Relaxed structures from a DFT study of an adlayer of atomic Br on Al/Sc-terminated Al3Sc(111)

They can include metastable forms and reference structures, such as a clean host or a free molecule. Learned potentials proposed many of the starting structures, and made any amorphous part.

A slab (Al48BrSc16), relaxed in rev-vdW-DF2 with the first 32 atoms held:
65
Lattice="11.5808 0 0 -5.7904 10.0292 0 0 0 22.5" pbc="T T F"
Sc 0 0 6
Al 2.895 0 6
Sc 5.79 0 6
Al 8.686 0 6
Al -1.448 2.507 6
Al 1.448 2.507 6
Al 4.343 2.507 6
Al 7.238 2.507 6
Sc -2.895 5.015 6
Al 0 5.015 6
Sc 2.895 5.015 6
Al 5.79 5.015 6
Al -4.343 7.522 6
Al -1.448 7.522 6
Al 1.448 7.522 6
Al 4.343 7.522 6
Al 1.448 0.836 8.364
Al 4.343 0.836 8.364
Al 7.238 0.836 8.364
Al 10.133 0.836 8.364
Sc 0 3.343 8.364
Al 2.895 3.343 8.364
Sc 5.79 3.343 8.364
Al 8.686 3.343 8.364
Al -1.448 5.85 8.364
Al 1.448 5.85 8.364
Al 4.343 5.85 8.364
Al 7.238 5.85 8.364
Sc -2.895 8.358 8.364
Al 0 8.358 8.364
Sc 2.895 8.358 8.364
Al 5.79 8.358 8.364
Sc 2.899 1.658 10.706
Sc 8.683 1.673 10.741
Al -1.456 4.166 10.726
Sc 5.803 6.689 10.706
Al 1.455 9.207 10.727
Al 0.001 1.706 10.773
Al 5.785 1.718 10.764
Al 1.432 4.158 10.793
Al 4.347 4.176 10.787
Al 7.195 4.16 10.764
Al -2.89 6.721 10.766
Sc 0.011 6.679 10.763
Al 2.905 6.708 10.791
Al -4.309 9.174 10.761
Al -1.475 9.171 10.766
Al 4.312 9.175 10.773
Sc 5.784 0.021 13.04
Sc 8.664 5.009 13.039
Sc -5.784 10.025 13.049
Al 1.437 2.461 13.191
Al 4.359 2.522 13.233
Al -0.105 4.939 13.163
Sc 2.879 5.024 13.174
Al 5.785 4.993 13.234
Al -4.316 7.542 13.243
Al -1.463 7.53 13.248
Al 4.375 7.553 13.193
Al 1.463 7.651 13.158
Al -2.9 9.995 13.243
Al -1.431 2.522 13.267
Al 7.21 2.523 13.265
Al 2.891 10.009 13.268
Br 1.494 5.804 15.306

A slab (Al48BrSc16), relaxed in rev-vdW-DF2 with the first 32 atoms held:
65
Lattice="11.5808 0 0 -5.7904 10.0292 0 0 0 22.5" pbc="T T F"
Sc 0 0 6
Al 2.895 0 6
Sc 5.79 0 6
Al 8.686 0 6
Al -1.448 2.507 6
Al 1.448 2.507 6
Al 4.343 2.507 6
Al 7.238 2.507 6
Sc -2.895 5.015 6
Al 0 5.015 6
Sc 2.895 5.015 6
Al 5.79 5.015 6
Al -4.343 7.522 6
Al -1.448 7.522 6
Al 1.448 7.522 6
Al 4.343 7.522 6
Al 1.448 0.836 8.364
Al 4.343 0.836 8.364
Al 7.238 0.836 8.364
Al 10.133 0.836 8.364
Sc 0 3.343 8.364
Al 2.895 3.343 8.364
Sc 5.79 3.343 8.364
Al 8.686 3.343 8.364
Al -1.448 5.85 8.364
Al 1.448 5.85 8.364
Al 4.343 5.85 8.364
Al 7.238 5.85 8.364
Sc -2.895 8.358 8.364
Al 0 8.358 8.364
Sc 2.895 8.358 8.364
Al 5.79 8.358 8.364
Sc 8.699 1.674 10.706
Al 4.35 4.193 10.726
Sc 0.004 6.674 10.706
Sc 5.787 6.687 10.74
Al -4.35 9.18 10.727
Al 0.006 1.707 10.767
Sc 2.907 1.665 10.762
Al 5.8 1.695 10.795
Al -1.413 4.16 10.761
Al 1.421 4.157 10.766
Al 7.209 4.161 10.773
Al -2.894 6.722 10.775
Al 2.89 6.732 10.764
Al -1.461 9.174 10.791
Al 1.452 9.191 10.786
Al 4.301 9.175 10.764
Sc -2.887 5.011 13.05
Sc 2.89 5.035 13.039
Sc 5.771 10.024 13.041
Sc 5.775 0.009 13.173
Al -1.419 2.528 13.242
Al 1.435 2.516 13.25
Al 7.274 2.54 13.19
Al 4.355 2.633 13.167
Al -0.003 4.981 13.243
Al -1.458 7.48 13.195
Al 1.465 7.536 13.234
Al -2.997 9.95 13.156
Al 2.892 10.008 13.233
Al 5.786 4.992 13.265
Al -4.328 7.535 13.268
Al 4.317 7.537 13.267
Br 4.417 0.836 15.307

A slab (Al48BrSc16), relaxed in rev-vdW-DF2 with the first 32 atoms held:
65
Lattice="11.5808 0 0 -5.7904 10.0292 0 0 0 22.5" pbc="T T F"
Sc 0 0 6
Al 2.895 0 6
Sc 5.79 0 6
Al 8.686 0 6
Al -1.448 2.507 6
Al 1.448 2.507 6
Al 4.343 2.507 6
Al 7.238 2.507 6
Sc -2.895 5.015 6
Al 0 5.015 6
Sc 2.895 5.015 6
Al 5.79 5.015 6
Al -4.343 7.522 6
Al -1.448 7.522 6
Al 1.448 7.522 6
Al 4.343 7.522 6
Al 1.448 0.836 8.364
Al 4.343 0.836 8.364
Al 7.238 0.836 8.364
Al 10.133 0.836 8.364
Sc 0 3.343 8.364
Al 2.895 3.343 8.364
Sc 5.79 3.343 8.364
Al 8.686 3.343 8.364
Al -1.448 5.85 8.364
Al 1.448 5.85 8.364
Al 4.343 5.85 8.364
Al 7.238 5.85 8.364
Sc -2.895 8.358 8.364
Al 0 8.358 8.364
Sc 2.895 8.358 8.364
Al 5.79 8.358 8.364
Sc 2.892 1.673 10.739
Sc 8.69 1.659 10.707
Al 4.335 4.165 10.726
Sc 0.014 6.689 10.706
Al -4.335 9.207 10.727
Al -0.005 1.717 10.764
Al 5.791 1.707 10.774
Al -1.444 4.177 10.787
Al 1.406 4.161 10.764
Al 7.224 4.159 10.792
Al -2.885 6.709 10.793
Al 2.902 6.721 10.767
Sc 5.803 6.68 10.763
Al -1.477 9.176 10.774
Al 1.482 9.174 10.761
Al 4.316 9.171 10.766
Sc -0.005 0.021 13.04
Sc 2.875 5.009 13.04
Sc 0.008 10.026 13.05
Al -1.43 2.522 13.234
Al 7.228 2.464 13.194
Al 5.688 4.935 13.159
Al -0.004 4.993 13.233
Sc 8.669 5.025 13.173
Al 1.476 7.543 13.243
Al 4.329 7.53 13.249
Al -4.328 7.649 13.163
Al -1.413 7.554 13.191
Al 2.892 9.995 13.243
Al 1.421 2.523 13.268
Al 4.358 2.521 13.267
Al -2.899 10.008 13.266
Br 7.295 5.829 15.307

A slab (Al48Br2Sc16), relaxed in rev-vdW-DF2 with the first 32 atoms held:
66
Lattice="11.5808 0 0 -5.7904 10.0292 0 0 0 22.5" pbc="T T F"
Sc 0 0 6
Al 2.895 0 6
Sc 5.79 0 6
Al 8.686 0 6
Al -1.448 2.507 6
Al 1.448 2.507 6
Al 4.343 2.507 6
Al 7.238 2.507 6
Sc -2.895 5.015 6
Al 0 5.015 6
Sc 2.895 5.015 6
Al 5.79 5.015 6
Al -4.343 7.522 6
Al -1.448 7.522 6
Al 1.448 7.522 6
Al 4.343 7.522 6
Al 1.448 0.836 8.364
Al 4.343 0.836 8.364
Al 7.238 0.836 8.364
Al 10.133 0.836 8.364
Sc 0 3.343 8.364
Al 2.895 3.343 8.364
Sc 5.79 3.343 8.364
Al 8.686 3.343 8.364
Al -1.448 5.85 8.364
Al 1.448 5.85 8.364
Al 4.343 5.85 8.364
Al 7.238 5.85 8.364
Sc -2.895 8.358 8.364
Al 0 8.358 8.364
Sc 2.895 8.358 8.364
Al 5.79 8.358 8.364
Sc 8.706 1.66 10.692
Al 4.332 4.185 10.702
Sc 0.02 6.674 10.692
Al -4.354 9.2 10.702
Al 0.005 1.714 10.757
Sc 2.908 1.664 10.778
Al 5.808 1.693 10.792
Al -1.429 4.168 10.78
Al 1.413 4.153 10.757
Al 7.227 4.152 10.793
Al -2.877 6.708 10.792
Al 2.901 6.729 10.757
Sc 5.804 6.679 10.778
Al -1.458 9.167 10.793
Al 1.466 9.183 10.78
Al 4.308 9.168 10.757
Sc 11.56 0.012 13.023
Sc 2.874 5.027 13.023
Al 7.274 2.485 13.145
Al -1.411 7.5 13.144
Sc 5.786 0.002 13.165
Al -1.425 2.522 13.231
Al 1.423 2.521 13.246
Al 4.351 2.619 13.181
Al -0.002 4.987 13.232
Al 5.697 4.954 13.184
Sc 8.682 5.017 13.165
Al 1.47 7.537 13.231
Al 4.319 7.536 13.246
Al -4.335 7.634 13.182
Al -2.988 9.969 13.184
Al 2.893 10.002 13.232
Br 4.388 0.8 15.304
Br 7.285 5.817 15.304

A slab (Al48Br2Sc16), relaxed in rev-vdW-DF2 with the first 32 atoms held:
66
Lattice="11.5808 0 0 -5.7904 10.0292 0 0 0 22.5" pbc="T T F"
Sc 0 0 6
Al 2.895 0 6
Sc 5.79 0 6
Al 8.686 0 6
Al -1.448 2.507 6
Al 1.448 2.507 6
Al 4.343 2.507 6
Al 7.238 2.507 6
Sc -2.895 5.015 6
Al 0 5.015 6
Sc 2.895 5.015 6
Al 5.79 5.015 6
Al -4.343 7.522 6
Al -1.448 7.522 6
Al 1.448 7.522 6
Al 4.343 7.522 6
Al 1.448 0.836 8.364
Al 4.343 0.836 8.364
Al 7.238 0.836 8.364
Al 10.133 0.836 8.364
Sc 0 3.343 8.364
Al 2.895 3.343 8.364
Sc 5.79 3.343 8.364
Al 8.686 3.343 8.364
Al -1.448 5.85 8.364
Al 1.448 5.85 8.364
Al 4.343 5.85 8.364
Al 7.238 5.85 8.364
Sc -2.895 8.358 8.364
Al 0 8.358 8.364
Sc 2.895 8.358 8.364
Al 5.79 8.358 8.364
Sc 2.888 1.646 10.747
Sc 8.674 1.667 10.73
Al -1.443 4.158 10.736
Al 1.448 4.179 10.747
Sc 5.798 6.672 10.692
Al -1.441 9.168 10.724
Al 1.473 9.2 10.721
Al -0.01 1.689 10.782
Al 5.781 1.71 10.756
Al 7.194 4.149 10.757
Al 4.347 4.163 10.785
Al -2.888 6.713 10.761
Sc 0.013 6.684 10.773
Al 2.908 6.715 10.786
Al -4.313 9.168 10.797
Al 4.338 9.182 10.796
Sc 5.811 0.013 13.021
Sc 8.665 4.995 13.032
Al 1.425 2.597 13.079
Al -4.308 7.471 13.143
Sc 0.037 0.004 13.175
Al -1.459 2.53 13.225
Al 4.353 2.51 13.244
Al -0.103 4.943 13.179
Sc 2.883 5.04 13.156
Al 5.783 4.981 13.241
Al -1.461 7.534 13.247
Al 4.376 7.546 13.178
Al 1.477 7.649 13.179
Al -2.789 9.955 13.194
Al 7.205 2.519 13.26
Al 2.899 10.007 13.26
Br 1.512 0.474 15.338
Br 1.516 5.877 15.305

A slab (Al48Br2Sc16), relaxed in rev-vdW-DF2 with the first 32 atoms held:
66
Lattice="11.5808 0 0 -5.7904 10.0292 0 0 0 22.5" pbc="T T F"
Sc 0 0 6
Al 2.895 0 6
Sc 5.79 0 6
Al 8.686 0 6
Al -1.448 2.507 6
Al 1.448 2.507 6
Al 4.343 2.507 6
Al 7.238 2.507 6
Sc -2.895 5.015 6
Al 0 5.015 6
Sc 2.895 5.015 6
Al 5.79 5.015 6
Al -4.343 7.522 6
Al -1.448 7.522 6
Al 1.448 7.522 6
Al 4.343 7.522 6
Al 1.448 0.836 8.364
Al 4.343 0.836 8.364
Al 7.238 0.836 8.364
Al 10.133 0.836 8.364
Sc 0 3.343 8.364
Al 2.895 3.343 8.364
Sc 5.79 3.343 8.364
Al 8.686 3.343 8.364
Al -1.448 5.85 8.364
Al 1.448 5.85 8.364
Al 4.343 5.85 8.364
Al 7.238 5.85 8.364
Sc -2.895 8.358 8.364
Al 0 8.358 8.364
Sc 2.895 8.358 8.364
Al 5.79 8.358 8.364
Al -0.009 1.696 10.748
Sc 2.89 1.668 10.686
Sc 8.691 1.69 10.726
Al -1.455 4.174 10.729
Al -2.907 6.693 10.731
Al 2.919 6.672 10.737
Sc 5.804 6.686 10.719
Al -4.332 9.172 10.743
Al 1.444 9.223 10.738
Al 5.783 1.689 10.788
Al 1.409 4.163 10.818
Al 4.349 4.171 10.785
Al 7.181 4.15 10.755
Sc 0.004 6.69 10.81
Al -1.484 9.17 10.818
Al 4.289 9.163 10.78
Sc 8.638 4.988 13.022
Al 1.611 7.616 12.997
Sc 5.772 10.017 13.038
Al 1.412 2.429 13.145
Al -2.989 10.021 13.123
Al 8.701 0.017 13.233
Al -1.428 2.538 13.247
Al 4.354 2.526 13.191
Sc 2.867 5.016 13.188
Al 5.773 4.978 13.247
Al -4.318 7.531 13.248
Al 4.376 7.528 13.246
Sc -0.014 10.01 13.183
Al 7.204 2.517 13.254
Al -0.127 4.976 13.252
Al -1.55 7.433 13.255
Br 1.379 5.238 15.378
Br -0.566 8.625 15.374

A slab (Al48Br2Sc16), relaxed in rev-vdW-DF2 with the first 32 atoms held:
66
Lattice="11.5808 0 0 -5.7904 10.0292 0 0 0 22.5" pbc="T T F"
Sc 0 0 6
Al 2.895 0 6
Sc 5.79 0 6
Al 8.686 0 6
Al -1.448 2.507 6
Al 1.448 2.507 6
Al 4.343 2.507 6
Al 7.238 2.507 6
Sc -2.895 5.015 6
Al 0 5.015 6
Sc 2.895 5.015 6
Al 5.79 5.015 6
Al -4.343 7.522 6
Al -1.448 7.522 6
Al 1.448 7.522 6
Al 4.343 7.522 6
Al 1.448 0.836 8.364
Al 4.343 0.836 8.364
Al 7.238 0.836 8.364
Al 10.133 0.836 8.364
Sc 0 3.343 8.364
Al 2.895 3.343 8.364
Sc 5.79 3.343 8.364
Al 8.686 3.343 8.364
Al -1.448 5.85 8.364
Al 1.448 5.85 8.364
Al 4.343 5.85 8.364
Al 7.238 5.85 8.364
Sc -2.895 8.358 8.364
Al 0 8.358 8.364
Sc 2.895 8.358 8.364
Al 5.79 8.358 8.364
Sc 2.902 1.661 10.719
Sc 8.672 1.658 10.726
Al -1.476 4.166 10.737
Al 1.472 4.165 10.737
Sc 5.791 6.693 10.686
Al -4.319 9.195 10.743
Al -1.459 9.2 10.732
Al 1.448 9.203 10.729
Al 4.317 9.189 10.748
Al -0.001 1.733 10.78
Al 5.787 1.736 10.755
Al 4.352 4.178 10.785
Al 7.219 4.176 10.787
Al -2.893 6.73 10.818
Sc -0.002 6.68 10.812
Al 2.89 6.728 10.818
Sc 0.001 0.021 13.038
Sc 5.79 0.056 13.022
Al -0.001 4.822 12.997
Al -4.384 7.608 13.122
Al 4.393 7.591 13.146
Al 1.461 2.474 13.246
Al 4.365 2.541 13.247
Al 10.125 2.485 13.234
Sc -2.885 5.036 13.181
Sc 2.88 5.038 13.186
Al 5.779 4.996 13.19
Al -2.89 10.004 13.245
Al 2.879 9.998 13.245
Al 7.213 2.533 13.254
Al -1.42 7.657 13.256
Al 1.419 7.654 13.253
Br -1.972 6.214 15.374
Br 1.936 6.214 15.375

A slab (Al48Br4Sc16), relaxed in rev-vdW-DF2 with the first 32 atoms held:
68
Lattice="11.5808 0 0 -5.7904 10.0292 0 0 0 22.5" pbc="T T F"
Sc 0 0 6
Al 2.895 0 6
Sc 5.79 0 6
Al 8.686 0 6
Al -1.448 2.507 6
Al 1.448 2.507 6
Al 4.343 2.507 6
Al 7.238 2.507 6
Sc -2.895 5.015 6
Al 0 5.015 6
Sc 2.895 5.015 6
Al 5.79 5.015 6
Al -4.343 7.522 6
Al -1.448 7.522 6
Al 1.448 7.522 6
Al 4.343 7.522 6
Al 1.448 0.836 8.364
Al 4.343 0.836 8.364
Al 7.238 0.836 8.364
Al 10.133 0.836 8.364
Sc 0 3.343 8.364
Al 2.895 3.343 8.364
Sc 5.79 3.343 8.364
Al 8.686 3.343 8.364
Al -1.448 5.85 8.364
Al 1.448 5.85 8.364
Al 4.343 5.85 8.364
Al 7.238 5.85 8.364
Sc -2.895 8.358 8.364
Al 0 8.358 8.364
Sc 2.895 8.358 8.364
Al 5.79 8.358 8.364
Al -1.464 4.188 10.712
Al 4.326 4.188 10.711
Al -4.359 9.202 10.712
Al 1.431 9.202 10.711
Al 0.024 1.699 10.774
Sc 2.93 1.651 10.751
Al 5.814 1.7 10.775
Sc 8.72 1.651 10.751
Al 1.434 4.143 10.776
Al 7.224 4.143 10.775
Al -2.871 6.714 10.774
Sc 0.035 6.666 10.751
Al 2.919 6.714 10.774
Sc 5.825 6.665 10.751
Al -1.461 9.158 10.775
Al 4.329 9.158 10.776
Sc 5.749 0.023 13.118
Sc 11.539 0.023 13.118
Sc 2.853 5.038 13.119
Sc 8.644 5.038 13.118
Al 1.466 2.494 13.152
Al 7.256 2.495 13.152
Al -1.446 2.623 13.172
Al 4.342 2.621 13.174
Al -0.1 4.96 13.176
Al 5.69 4.958 13.176
Al -1.429 7.51 13.152
Al 4.36 7.509 13.152
Al -4.343 7.636 13.173
Al 1.449 7.636 13.173
Al -2.995 9.973 13.175
Al 2.795 9.974 13.178
Br 4.376 0.813 15.296
Br 10.159 0.8 15.296
Br 1.476 5.818 15.296
Br 7.268 5.824 15.296

A slab (Al48Br4Sc16), relaxed in rev-vdW-DF2 with the first 32 atoms held:
68
Lattice="11.5808 0 0 -5.7904 10.0292 0 0 0 22.5" pbc="T T F"
Sc 0 0 6
Al 2.895 0 6
Sc 5.79 0 6
Al 8.686 0 6
Al -1.448 2.507 6
Al 1.448 2.507 6
Al 4.343 2.507 6
Al 7.238 2.507 6
Sc -2.895 5.015 6
Al 0 5.015 6
Sc 2.895 5.015 6
Al 5.79 5.015 6
Al -4.343 7.522 6
Al -1.448 7.522 6
Al 1.448 7.522 6
Al 4.343 7.522 6
Al 1.448 0.836 8.364
Al 4.343 0.836 8.364
Al 7.238 0.836 8.364
Al 10.133 0.836 8.364
Sc 0 3.343 8.364
Al 2.895 3.343 8.364
Sc 5.79 3.343 8.364
Al 8.686 3.343 8.364
Al -1.448 5.85 8.364
Al 1.448 5.85 8.364
Al 4.343 5.85 8.364
Al 7.238 5.85 8.364
Sc -2.895 8.358 8.364
Al 0 8.358 8.364
Sc 2.895 8.358 8.364
Al 5.79 8.358 8.364
Sc 2.894 1.681 10.69
Sc 8.685 1.681 10.689
Al -1.473 4.174 10.744
Al 4.317 4.174 10.744
Al -2.883 6.649 10.706
Al 2.908 6.649 10.706
Al -4.349 9.213 10.721
Al 1.441 9.213 10.721
Al -0.014 1.678 10.761
Al 5.777 1.678 10.761
Al 1.387 4.146 10.794
Al 7.177 4.147 10.794
Sc 0.02 6.686 10.815
Sc 5.81 6.686 10.815
Al -1.504 9.156 10.817
Al 4.286 9.156 10.817
Al -4.164 7.617 13.003
Al 1.627 7.617 13.003
Al 2.826 0.047 13.126
Al 8.617 0.047 13.125
Al 1.389 2.431 13.139
Al 7.18 2.431 13.139
Sc 2.819 4.983 13.144
Sc 8.609 4.983 13.144
Sc -0.031 9.997 13.143
Sc 5.76 9.997 13.142
Al -1.445 2.521 13.198
Al 4.346 2.521 13.198
Al -1.478 7.415 13.244
Al 4.312 7.415 13.244
Al -0.137 4.942 13.258
Al 5.653 4.941 13.258
Br 1.34 5.23 15.368
Br 7.131 5.233 15.367
Br -0.576 8.605 15.354
Br 5.212 8.608 15.354

A slab (Al48Br4Sc16), relaxed in rev-vdW-DF2 with the first 32 atoms held:
68
Lattice="11.5808 0 0 -5.7904 10.0292 0 0 0 22.5" pbc="T T F"
Sc 0 0 6
Al 2.895 0 6
Sc 5.79 0 6
Al 8.686 0 6
Al -1.448 2.507 6
Al 1.448 2.507 6
Al 4.343 2.507 6
Al 7.238 2.507 6
Sc -2.895 5.015 6
Al 0 5.015 6
Sc 2.895 5.015 6
Al 5.79 5.015 6
Al -4.343 7.522 6
Al -1.448 7.522 6
Al 1.448 7.522 6
Al 4.343 7.522 6
Al 1.448 0.836 8.364
Al 4.343 0.836 8.364
Al 7.238 0.836 8.364
Al 10.133 0.836 8.364
Sc 0 3.343 8.364
Al 2.895 3.343 8.364
Sc 5.79 3.343 8.364
Al 8.686 3.343 8.364
Al -1.448 5.85 8.364
Al 1.448 5.85 8.364
Al 4.343 5.85 8.364
Al 7.238 5.85 8.364
Sc -2.895 8.358 8.364
Al 0 8.358 8.364
Sc 2.895 8.358 8.364
Al 5.79 8.358 8.364
Al 0.003 1.701 10.74
Sc 2.913 1.698 10.748
Al 4.367 4.169 10.739
Al -2.892 6.715 10.74
Sc 0.018 6.713 10.749
Al 1.472 9.184 10.739
Al 5.827 1.673 10.755
Sc 8.713 1.674 10.755
Al -1.437 4.216 10.752
Al 1.432 4.189 10.765
Al 7.236 4.16 10.765
Al 2.932 6.687 10.755
Sc 5.817 6.688 10.755
Al -4.332 9.231 10.752
Al -1.463 9.204 10.765
Al 4.341 9.175 10.765
Sc 11.543 0.05 13.136
Al 1.367 2.521 13.06
Al 5.756 4.932 13.059
Sc 2.918 4.968 13.135
Sc 8.648 5.065 13.136
Al -1.528 7.536 13.06
Al 2.861 9.947 13.058
Sc 0.023 9.983 13.135
Al 2.863 0.006 13.199
Al 4.462 2.451 13.198
Al 7.238 2.491 13.227
Al -1.455 2.647 13.223
Al -0.032 5.021 13.2
Al 1.567 7.466 13.198
Al 4.342 7.506 13.227
Al -4.351 7.661 13.224
Br 10.359 1.07 15.331
Br 3.13 3.407 15.307
Br 7.465 6.085 15.331
Br 0.236 8.421 15.307

A slab (Al48Br4Sc16), relaxed in rev-vdW-DF2 with the first 32 atoms held:
68
Lattice="11.5808 0 0 -5.7904 10.0292 0 0 0 22.5" pbc="T T F"
Sc 0 0 6
Al 2.895 0 6
Sc 5.79 0 6
Al 8.686 0 6
Al -1.448 2.507 6
Al 1.448 2.507 6
Al 4.343 2.507 6
Al 7.238 2.507 6
Sc -2.895 5.015 6
Al 0 5.015 6
Sc 2.895 5.015 6
Al 5.79 5.015 6
Al -4.343 7.522 6
Al -1.448 7.522 6
Al 1.448 7.522 6
Al 4.343 7.522 6
Al 1.448 0.836 8.364
Al 4.343 0.836 8.364
Al 7.238 0.836 8.364
Al 10.133 0.836 8.364
Sc 0 3.343 8.364
Al 2.895 3.343 8.364
Sc 5.79 3.343 8.364
Al 8.686 3.343 8.364
Al -1.448 5.85 8.364
Al 1.448 5.85 8.364
Al 4.343 5.85 8.364
Al 7.238 5.85 8.364
Sc -2.895 8.358 8.364
Al 0 8.358 8.364
Sc 2.895 8.358 8.364
Al 5.79 8.358 8.364
Sc 2.924 1.644 10.747
Sc 8.714 1.644 10.747
Al -1.479 4.171 10.713
Al 4.311 4.17 10.713
Sc 0.029 6.658 10.748
Sc 5.819 6.658 10.748
Al -4.374 9.184 10.714
Al 1.416 9.184 10.714
Al 0.02 1.67 10.752
Al 5.811 1.669 10.752
Al 1.405 4.129 10.801
Al 7.195 4.129 10.801
Al -2.875 6.685 10.751
Al 2.916 6.685 10.752
Al -1.49 9.143 10.801
Al 4.3 9.144 10.801
Sc 5.717 0.011 13.138
Sc 11.509 0.011 13.138
Al 1.427 2.442 13.149
Al 7.218 2.441 13.149
Al -1.421 2.634 13.107
Al 4.369 2.634 13.108
Sc 2.822 5.027 13.137
Sc 8.613 5.026 13.136
Al -1.468 7.457 13.15
Al 4.323 7.457 13.15
Al -4.316 7.649 13.108
Al 1.474 7.65 13.109
Al -0.131 4.995 13.223
Al 5.66 4.996 13.224
Al -3.025 10.01 13.223
Al 2.766 10.01 13.222
Br 4.215 0.389 15.338
Br 10.005 0.386 15.338
Br 1.321 5.396 15.339
Br 7.115 5.393 15.339

A slab (Al48Br5Sc16), relaxed in rev-vdW-DF2 with the first 32 atoms held:
69
Lattice="11.5808 0 0 -5.7904 10.0292 0 0 0 22.5" pbc="T T F"
Sc 0 0 6
Al 2.895 0 6
Sc 5.79 0 6
Al 8.686 0 6
Al -1.448 2.507 6
Al 1.448 2.507 6
Al 4.343 2.507 6
Al 7.238 2.507 6
Sc -2.895 5.015 6
Al 0 5.015 6
Sc 2.895 5.015 6
Al 5.79 5.015 6
Al -4.343 7.522 6
Al -1.448 7.522 6
Al 1.448 7.522 6
Al 4.343 7.522 6
Al 1.448 0.836 8.364
Al 4.343 0.836 8.364
Al 7.238 0.836 8.364
Al 10.133 0.836 8.364
Sc 0 3.343 8.364
Al 2.895 3.343 8.364
Sc 5.79 3.343 8.364
Al 8.686 3.343 8.364
Al -1.448 5.85 8.364
Al 1.448 5.85 8.364
Al 4.343 5.85 8.364
Al 7.238 5.85 8.364
Sc -2.895 8.358 8.364
Al 0 8.358 8.364
Sc 2.895 8.358 8.364
Al 5.79 8.358 8.364
Sc 8.712 1.638 10.718
Al 1.482 4.153 10.7
Al 4.339 4.193 10.674
Al -4.34 9.206 10.726
Al -1.451 9.178 10.743
Al 1.424 9.199 10.716
Al 4.356 9.181 10.712
Al 0.021 1.722 10.788
Sc 2.936 1.665 10.767
Al 5.812 1.717 10.781
Al -1.466 4.201 10.754
Al 7.262 4.161 10.799
Al -2.885 6.712 10.797
Sc 0.019 6.652 10.808
Al 2.896 6.747 10.783
Sc 5.8 6.662 10.765
Sc 11.534 0.043 13.098
Sc 5.738 0.051 13.118
Al 7.278 2.509 13.128
Al 10.081 2.555 13.124
Al 0.021 4.841 13.118
Al 5.731 4.922 13.135
Sc 2.884 5.052 13.057
Al -1.473 7.646 13.142
Al 4.377 7.618 13.073
Al 2.794 9.923 13.09
Al 1.511 2.548 13.163
Al 4.346 2.631 13.217
Al -4.368 7.649 13.17
Al 1.356 7.62 13.232
Al -3.009 9.982 13.17
Sc -2.911 5.041 13.252
Br 4.542 1.056 15.327
Br 10.461 1.184 15.299
Br -1.152 5.58 15.289
Br 6.925 5.819 15.273
Br 2.491 6.456 15.298

A slab (Al48Br5Sc16), relaxed in rev-vdW-DF2 with the first 32 atoms held:
69
Lattice="11.5808 0 0 -5.7904 10.0292 0 0 0 22.5" pbc="T T F"
Sc 0 0 6
Al 2.895 0 6
Sc 5.79 0 6
Al 8.686 0 6
Al -1.448 2.507 6
Al 1.448 2.507 6
Al 4.343 2.507 6
Al 7.238 2.507 6
Sc -2.895 5.015 6
Al 0 5.015 6
Sc 2.895 5.015 6
Al 5.79 5.015 6
Al -4.343 7.522 6
Al -1.448 7.522 6
Al 1.448 7.522 6
Al 4.343 7.522 6
Al 1.448 0.836 8.364
Al 4.343 0.836 8.364
Al 7.238 0.836 8.364
Al 10.133 0.836 8.364
Sc 0 3.343 8.364
Al 2.895 3.343 8.364
Sc 5.79 3.343 8.364
Al 8.686 3.343 8.364
Al -1.448 5.85 8.364
Al 1.448 5.85 8.364
Al 4.343 5.85 8.364
Al 7.238 5.85 8.364
Sc -2.895 8.358 8.364
Al 0 8.358 8.364
Sc 2.895 8.358 8.364
Al 5.79 8.358 8.364
Al -1.445 4.19 10.725
Al 1.444 4.163 10.744
Al 4.32 4.184 10.716
Al 7.252 4.164 10.712
Sc 5.816 6.652 10.718
Al -1.413 9.168 10.701
Al 1.444 9.208 10.674
Sc 2.915 1.637 10.808
Sc 8.697 1.648 10.764
Al 0.011 1.696 10.796
Al 5.792 1.732 10.782
Al -2.875 6.734 10.786
Sc 0.04 6.68 10.766
Al 2.916 6.732 10.782
Al -4.36 9.214 10.755
Al 4.367 9.175 10.798
Sc 5.779 0.038 13.059
Al 1.423 2.631 13.138
Al 7.272 2.603 13.071
Al 5.689 4.908 13.091
Sc 2.842 5.066 13.119
Sc 8.638 5.056 13.098
Al 4.383 7.524 13.13
Al 7.187 7.57 13.12
Al -2.875 9.856 13.121
Al 2.836 9.937 13.134
Al -1.472 2.633 13.17
Al 4.253 2.605 13.233
Al -0.114 4.968 13.17
Al -1.386 7.562 13.161
Al 1.45 7.646 13.216
Sc -0.015 0.026 13.252
Br 1.744 0.547 15.291
Br 9.821 0.811 15.273
Br 5.371 1.435 15.302
Br 1.642 6.068 15.325
Br 7.556 6.193 15.295
